Relaxed structures: P2/c ScNbO4(010) on F-43m CdTe(110)

4 cells of ScNbO4(010) on 3 of CdTe(110), with [100] along [1-10]; the film is strained by −3.0% and −5.0% in the plane and +4.8% along its normal. The learned potential PET-MAD placed the film on the substrate, for up to three pairs of terminations. DFT then relaxed up to 6 Å on each side of the interface, with the rest of the substrate held and the rest of the film rigid, and the same atoms of each slab alone.

The interface (30 Cd, 32 Nb, 128 O, 32 Sc and 30 Te atoms), relaxed in r2SCAN+rVV10:
252
Lattice="4.6152 0 0 0 19.5807 0 0 0 60.48" pbc="T T F"
Te 4.613 5.041 7.323
Te 4.613 11.568 7.323
Te 4.613 18.095 7.323
Cd 2.304 3.733 8.129
Cd 2.304 10.26 8.129
Cd 2.304 16.787 8.129
Cd 4.614 6.459 9.743
Cd 4.614 12.986 9.743
Cd 4.614 19.512 9.743
Te 2.305 1.579 9.871
Te 2.305 8.105 9.871
Te 2.305 14.632 9.871
Cd 2.308 3.264 12.133
Te 0 4.895 12.133
Cd 2.308 9.79 12.133
Te 0 11.422 12.133
Cd 2.308 16.317 12.133
Te 0 17.949 12.133
Cd 0 0 14.441
Te 2.308 1.632 14.441
Cd 0 6.527 14.441
Te 2.308 8.159 14.441
Cd 0 13.054 14.441
Te 2.308 14.686 14.441
Cd 2.308 3.264 16.748
Te 0 4.895 16.748
Cd 2.308 9.79 16.748
Te 0 11.422 16.748
Cd 2.308 16.317 16.748
Te 0 17.949 16.748
Cd 0 0 19.056
Te 2.308 1.632 19.056
Cd 0 6.527 19.056
Te 2.308 8.159 19.056
Cd 0 13.054 19.056
Te 2.308 14.686 19.056
Cd 2.308 3.264 21.364
Te 0 4.895 21.364
Cd 2.308 9.79 21.364
Te 0 11.422 21.364
Cd 2.308 16.317 21.364
Te 0 17.949 21.364
Cd 0 0 23.671
Te 2.308 1.632 23.671
Cd 0 6.527 23.671
Te 2.308 8.159 23.671
Cd 0 13.054 23.671
Te 2.308 14.686 23.671
Cd 2.323 3.414 25.858
Cd 2.305 9.813 25.89
Te 4.611 11.349 25.913
Te 0.022 5.024 26.039
Cd 2.3 16.262 26.054
Te 4.612 17.949 26.05
Cd 0.039 0.652 27.684
Cd 0.172 6.866 28.199
Te 2.204 14.374 28.16
Te 2.356 2.044 28.26
Te 2.473 8.369 28.262
Cd 4.516 12.831 28.295
O 0.454 12.362 30.568
O 2.976 5.491 30.703
O 0.542 7.282 30.683
O 0.584 17.236 30.742
O 3.045 0.528 30.832
O 0.51 2.46 30.794
O 2.869 10.574 30.797
O 2.958 15.481 30.939
Sc 1.794 3.935 31.245
Sc 1.789 8.877 31.162
Sc 1.822 13.844 31.169
Sc 1.82 18.641 31.419
Nb 4.052 6.406 31.901
Nb 4.085 11.394 31.88
Nb 4.088 1.526 31.99
Nb 4.197 16.287 31.985
O 0.511 9.804 32.337
O 0.545 4.887 32.431
O 3.012 7.988 32.398
O 3.035 12.945 32.438
O 2.987 3.064 32.506
O 0.617 14.701 32.45
O 0.609 0.058 32.568
O 3.096 17.794 32.596
O 3.046 5.566 33.637
O 0.529 7.348 33.605
O 3.063 10.474 33.625
O 0.554 12.223 33.596
O 3.083 0.652 33.724
O 0.524 2.47 33.684
O 3.148 15.371 33.724
O 0.625 17.18 33.679
Nb 4.112 8.916 34.089
Nb 4.137 13.79 34.138
Nb 4.109 4.021 34.155
Nb 4.136 18.692 34.218
Sc 1.805 1.578 34.984
Sc 1.793 6.483 34.952
Sc 1.81 11.357 34.951
Sc 1.842 16.235 34.991
O 0.698 4.795 35.347
O 2.925 8.151 35.314
O 0.703 9.663 35.303
O 2.945 13.016 35.346
O 0.738 14.541 35.345
O 2.917 3.257 35.368
O 2.949 17.911 35.415
O 0.727 19.478 35.406
O 2.933 0.802 36.697
O 0.711 2.328 36.702
O 2.933 5.697 36.697
O 0.711 7.223 36.702
O 2.933 10.592 36.697
O 0.711 12.118 36.702
O 2.933 15.488 36.697
O 0.711 17.013 36.702
Sc 1.818 4.014 37.074
Sc 1.818 8.909 37.074
Sc 1.818 13.804 37.074
Sc 1.818 18.7 37.074
Nb 4.125 1.565 37.916
Nb 4.125 6.46 37.916
Nb 4.125 11.356 37.916
Nb 4.125 16.251 37.916
O 0.558 0.005 38.394
O 3.083 3.129 38.394
O 0.558 4.901 38.394
O 3.083 8.024 38.394
O 0.558 9.796 38.394
O 3.083 12.92 38.394
O 0.558 14.691 38.394
O 3.083 17.815 38.394
O 3.08 0.68 39.595
O 0.556 2.452 39.598
O 3.08 5.575 39.595
O 0.556 7.347 39.598
O 3.08 10.471 39.595
O 0.556 12.242 39.598
O 3.08 15.366 39.595
O 0.556 17.137 39.598
Nb 4.125 4.013 40.074
Nb 4.125 8.909 40.074
Nb 4.125 13.804 40.074
Nb 4.125 18.699 40.074
Sc 1.817 1.566 40.917
Sc 1.817 6.461 40.917
Sc 1.817 11.356 40.917
Sc 1.817 16.251 40.917
O 2.932 3.25 41.292
O 0.709 4.776 41.291
O 2.932 8.145 41.292
O 0.709 9.671 41.291
O 2.932 13.04 41.292
O 0.709 14.566 41.291
O 2.932 17.935 41.292
O 0.709 19.461 41.291
O 2.933 0.802 42.642
O 0.711 2.328 42.647
O 2.933 5.697 42.642
O 0.711 7.223 42.647
O 2.933 10.592 42.642
O 0.711 12.118 42.647
O 2.933 15.488 42.642
O 0.711 17.013 42.647
Sc 1.818 4.014 43.02
Sc 1.818 8.909 43.02
Sc 1.818 13.804 43.02
Sc 1.818 18.7 43.02
Nb 4.125 1.565 43.862
Nb 4.125 6.46 43.862
Nb 4.125 11.356 43.862
Nb 4.125 16.251 43.862
O 0.558 0.005 44.34
O 3.083 3.129 44.339
O 0.558 4.901 44.34
O 3.083 8.024 44.339
O 0.558 9.796 44.34
O 3.083 12.92 44.339
O 0.558 14.691 44.34
O 3.083 17.815 44.339
O 3.08 0.68 45.541
O 0.556 2.452 45.543
O 3.08 5.575 45.541
O 0.556 7.347 45.543
O 3.08 10.471 45.541
O 0.556 12.242 45.543
O 3.08 15.366 45.541
O 0.556 17.137 45.543
Nb 4.125 4.013 46.019
Nb 4.125 8.909 46.019
Nb 4.125 13.804 46.019
Nb 4.125 18.699 46.019
Sc 1.817 1.566 46.862
Sc 1.817 6.461 46.862
Sc 1.817 11.356 46.862
Sc 1.817 16.251 46.862
O 2.932 3.25 47.237
O 0.709 4.776 47.236
O 2.932 8.145 47.237
O 0.709 9.671 47.236
O 2.932 13.04 47.237
O 0.709 14.566 47.236
O 2.932 17.935 47.237
O 0.709 19.461 47.236
O 2.93 0.794 48.56
O 0.713 2.336 48.565
O 2.93 5.689 48.56
O 0.713 7.231 48.565
O 2.93 10.584 48.56
O 0.713 12.126 48.565
O 2.93 15.479 48.56
O 0.713 17.021 48.565
Sc 1.818 4.015 48.97
Sc 1.818 8.91 48.97
Sc 1.818 13.805 48.97
Sc 1.818 18.7 48.97
Nb 4.125 1.566 49.76
Nb 4.125 6.461 49.76
Nb 4.125 11.356 49.76
Nb 4.125 16.251 49.76
O 0.561 0.03 50.28
O 3.077 3.104 50.279
O 0.561 4.925 50.28
O 3.077 7.999 50.279
O 0.561 9.82 50.28
O 3.077 12.894 50.279
O 0.561 14.716 50.28
O 3.077 17.79 50.279
O 3.056 0.638 51.44
O 0.577 2.493 51.445
O 3.056 5.533 51.44
O 0.577 7.388 51.445
O 3.056 10.428 51.44
O 0.577 12.283 51.445
O 3.056 15.323 51.44
O 0.577 17.178 51.445
Nb 4.121 4.011 52.021
Nb 4.121 8.907 52.021
Nb 4.121 13.802 52.021
Nb 4.121 18.697 52.021
Sc 1.815 1.562 52.606
Sc 1.815 6.457 52.606
Sc 1.815 11.352 52.606
Sc 1.815 16.247 52.606
O 0.597 0.061 53.182
O 3.024 3.073 53.179
O 0.597 4.957 53.182
O 3.024 7.969 53.179
O 0.597 9.852 53.182
O 3.024 12.864 53.179
O 0.597 14.747 53.182
O 3.024 17.759 53.179

The strained slab of P2/c ScNbO4(010) alone (32 Nb, 128 O and 32 Sc atoms), relaxed in r2SCAN+rVV10:
192
Lattice="4.6152 0 0 0 19.5807 0 0 0 35.84" pbc="T T F"
O 3.031 0.635 6.707
O 0.612 2.499 6.706
O 3.031 5.53 6.707
O 0.612 7.394 6.706
O 3.031 10.425 6.707
O 0.612 12.289 6.706
O 3.031 15.321 6.707
O 0.612 17.184 6.706
Sc 1.823 4.013 7.263
Sc 1.823 8.908 7.263
Sc 1.823 13.804 7.263
Sc 1.823 18.699 7.263
Nb 4.13 1.566 7.864
Nb 4.13 6.461 7.864
Nb 4.13 11.357 7.864
Nb 4.13 16.252 7.864
O 0.589 0.041 8.437
O 3.056 3.092 8.438
O 0.589 4.936 8.437
O 3.056 7.987 8.438
O 0.589 9.832 8.437
O 3.056 12.882 8.438
O 0.589 14.727 8.437
O 3.056 17.777 8.438
O 3.081 0.661 9.608
O 0.565 2.472 9.608
O 3.081 5.556 9.608
O 0.565 7.367 9.608
O 3.081 10.451 9.608
O 0.565 12.262 9.608
O 3.081 15.347 9.608
O 0.565 17.157 9.608
Nb 4.131 4.014 10.114
Nb 4.131 8.909 10.114
Nb 4.131 13.804 10.114
Nb 4.131 18.7 10.114
Sc 1.823 1.567 10.918
Sc 1.823 6.462 10.918
Sc 1.823 11.357 10.918
Sc 1.823 16.252 10.918
O 2.933 3.242 11.317
O 0.716 4.784 11.316
O 2.933 8.137 11.317
O 0.716 9.68 11.316
O 2.933 13.032 11.317
O 0.716 14.575 11.316
O 2.933 17.928 11.317
O 0.716 19.47 11.316
O 2.937 0.802 12.649
O 2.937 5.698 12.649
O 2.937 10.593 12.649
O 2.937 15.488 12.649
O 0.716 2.328 12.654
O 0.716 7.223 12.654
O 0.716 12.118 12.654
O 0.716 17.013 12.654
Sc 1.823 4.014 13.027
Sc 1.823 8.909 13.027
Sc 1.823 13.805 13.027
Sc 1.823 18.7 13.027
Nb 4.13 1.566 13.868
Nb 4.13 6.461 13.868
Nb 4.13 11.356 13.868
Nb 4.13 16.251 13.868
O 0.563 0.006 14.346
O 3.088 3.13 14.346
O 0.563 4.901 14.346
O 3.088 8.025 14.346
O 0.563 9.796 14.346
O 3.088 12.92 14.346
O 0.563 14.691 14.346
O 3.088 17.815 14.346
O 3.085 0.68 15.547
O 0.561 2.452 15.55
O 3.085 5.576 15.547
O 0.561 7.347 15.55
O 3.085 10.471 15.547
O 0.561 12.242 15.55
O 3.085 15.366 15.547
O 0.561 17.137 15.55
Nb 4.13 4.013 16.026
Nb 4.13 8.909 16.026
Nb 4.13 13.804 16.026
Nb 4.13 18.699 16.026
Sc 1.822 1.566 16.869
Sc 1.822 6.461 16.869
Sc 1.822 11.356 16.869
Sc 1.822 16.252 16.869
O 2.937 3.25 17.244
O 0.713 4.776 17.243
O 2.937 8.145 17.244
O 0.713 9.671 17.243
O 2.937 13.04 17.244
O 0.713 14.566 17.243
O 2.937 17.935 17.244
O 0.713 19.462 17.243
O 2.937 0.802 18.594
O 0.716 2.328 18.599
O 2.937 5.698 18.594
O 0.716 7.223 18.599
O 2.937 10.593 18.594
O 0.716 12.118 18.599
O 2.937 15.488 18.594
O 0.716 17.013 18.599
Sc 1.823 4.014 18.972
Sc 1.823 8.909 18.972
Sc 1.823 13.805 18.972
Sc 1.823 18.7 18.972
Nb 4.13 1.566 19.814
Nb 4.13 6.461 19.814
Nb 4.13 11.356 19.814
Nb 4.13 16.251 19.814
O 0.563 0.006 20.292
O 3.088 3.13 20.291
O 0.563 4.901 20.292
O 3.088 8.025 20.291
O 0.563 9.796 20.292
O 3.088 12.92 20.291
O 0.563 14.691 20.292
O 3.088 17.815 20.291
O 3.085 0.68 21.493
O 0.561 2.452 21.495
O 3.085 5.576 21.493
O 0.561 7.347 21.495
O 3.085 10.471 21.493
O 0.561 12.242 21.495
O 3.085 15.366 21.493
O 0.561 17.137 21.495
Nb 4.13 4.013 21.971
Nb 4.13 8.909 21.971
Nb 4.13 13.804 21.971
Nb 4.13 18.699 21.971
Sc 1.822 1.566 22.815
Sc 1.822 6.461 22.815
Sc 1.822 11.356 22.815
Sc 1.822 16.252 22.815
O 2.937 3.25 23.19
O 0.713 4.776 23.188
O 2.937 8.145 23.19
O 0.713 9.671 23.188
O 2.937 13.04 23.19
O 0.713 14.566 23.188
O 2.937 17.935 23.19
O 0.713 19.462 23.188
O 2.934 0.794 24.512
O 0.717 2.336 24.517
O 2.934 5.689 24.512
O 0.717 7.231 24.517
O 2.934 10.584 24.512
O 0.717 12.127 24.517
O 2.934 15.479 24.512
O 0.717 17.022 24.517
Sc 1.823 4.015 24.922
Sc 1.823 8.91 24.922
Sc 1.823 13.805 24.922
Sc 1.823 18.701 24.922
Nb 4.13 1.566 25.713
Nb 4.13 6.461 25.713
Nb 4.13 11.356 25.713
Nb 4.13 16.251 25.713
O 0.565 0.03 26.232
O 3.081 3.104 26.231
O 0.565 4.926 26.232
O 3.081 8 26.231
O 0.565 9.821 26.232
O 3.081 12.895 26.231
O 0.565 14.716 26.232
O 3.081 17.79 26.231
O 3.061 0.638 27.392
O 0.581 2.493 27.397
O 3.061 5.533 27.392
O 0.581 7.388 27.397
O 3.061 10.428 27.392
O 0.581 12.284 27.397
O 3.061 15.323 27.392
O 0.581 17.179 27.397
Nb 4.126 4.012 27.974
Nb 4.126 8.907 27.974
Nb 4.126 13.802 27.974
Nb 4.126 18.697 27.974
Sc 1.82 1.562 28.558
Sc 1.82 6.457 28.558
Sc 1.82 11.352 28.558
Sc 1.82 16.247 28.558
O 0.601 0.061 29.134
O 3.028 3.074 29.131
O 0.601 4.957 29.134
O 3.028 7.969 29.131
O 0.601 9.852 29.134
O 3.028 12.864 29.131
O 0.601 14.747 29.134
O 3.028 17.759 29.131
